Relaxed structures: Al0.3125Ga0.6875As/Al0.25Ga0.75As0.375P0.625 on GaAs(001)

Each layer is strained to the substrate's lattice, and an alloy is one quasirandom cell.

A superlattice of the two layers (Al14As35Ga34P13), relaxed in r2SCAN:
96
Lattice="7.9917 0 0 0 7.9917 0 0 0 33.1773" pbc="T T T"
Al 3.998 0.041 0.71
Al 7.99 0.002 0.736
Ga 3.996 3.963 0.744
Al 7.989 3.992 0.767
As 2.005 0.007 2.134
As 5.987 0.006 2.136
As 2.002 3.989 2.162
As 5.989 3.987 2.165
Ga 2 1.993 3.572
Al 5.991 1.99 3.568
Ga 2.008 5.999 3.556
Ga 5.984 5.997 3.555
As 3.998 1.994 4.979
As 7.989 1.995 4.974
As 0 5.996 4.96
As 3.997 5.997 4.976
Ga 0.002 4 6.377
Ga 3.994 3.997 6.383
Ga 0.002 7.987 6.382
Ga 3.994 7.99 6.388
As 1.998 0 7.794
As 1.997 3.996 7.791
As 5.995 3.997 7.79
As 5.994 7.99 7.792
Al 1.997 1.998 9.2
Ga 5.993 1.998 9.201
Ga 1.999 5.993 9.197
Ga 5.994 5.993 9.201
As 0.003 1.993 10.612
As 3.993 1.992 10.614
As 0.002 5.998 10.611
As 3.994 5.999 10.611
Ga 3.996 3.999 12.016
Al 7.989 3.997 12.006
Al 3.998 7.989 12.034
Al 7.99 7.99 12.027
As 1.992 3.998 13.417
As 5.998 3.997 13.419
As 1.996 7.989 13.44
As 5.996 7.989 13.442
Ga 2 2.01 14.839
Al 5.991 2.009 14.835
Ga 1.992 5.982 14.848
Ga 5.999 5.981 14.848
As 3.998 2.017 16.243
As 7.989 2.019 16.241
As 3.996 5.974 16.245
As 7.991 5.975 16.266
Ga 0.002 0.013 17.628
Ga 3.992 7.99 17.612
Ga 0.001 3.984 17.703
Ga 3.994 3.997 17.688
As 2.006 0.007 19.023
As 5.985 0.008 19.016
P 2.005 3.988 19.019
P 5.985 3.987 19.017
Al 2.037 2.045 20.393
Ga 5.949 2.045 20.393
Ga 1.997 5.945 20.359
Ga 5.993 5.946 20.357
P 3.994 2.015 21.746
As 0 2.01 21.762
As 3.997 5.98 21.761
As 7.989 5.98 21.769
Ga 3.998 0.053 23.104
Ga 3.998 3.946 23.129
Al 7.99 0.003 23.155
Al 7.991 3.992 23.175
P 2.014 0.014 24.449
P 5.977 0.014 24.448
P 2.014 3.982 24.454
P 5.978 3.982 24.452
Ga 2.052 5.989 25.741
Ga 5.939 5.989 25.74
Al 2.007 2.003 25.782
Ga 5.988 2.003 25.787
P 0.002 2.012 27.089
P 3.997 2.009 27.095
P 3.997 5.982 27.098
As 7.99 5.983 27.096
Ga 3.998 0 28.375
Ga 0.001 0.054 28.42
Ga 3.999 3.993 28.437
Ga 7.991 3.944 28.481
As 2.016 0.017 29.797
As 5.979 0.013 29.794
P 2.014 3.977 29.781
P 5.98 3.978 29.782
Ga 2.001 5.94 31.113
Ga 5.992 5.939 31.117
Ga 5.937 2.048 31.171
Al 2.055 2.05 31.173
As 0.002 2.014 32.524
P 3.996 2.019 32.547
As 0.002 5.976 32.527
As 3.995 5.979 32.529
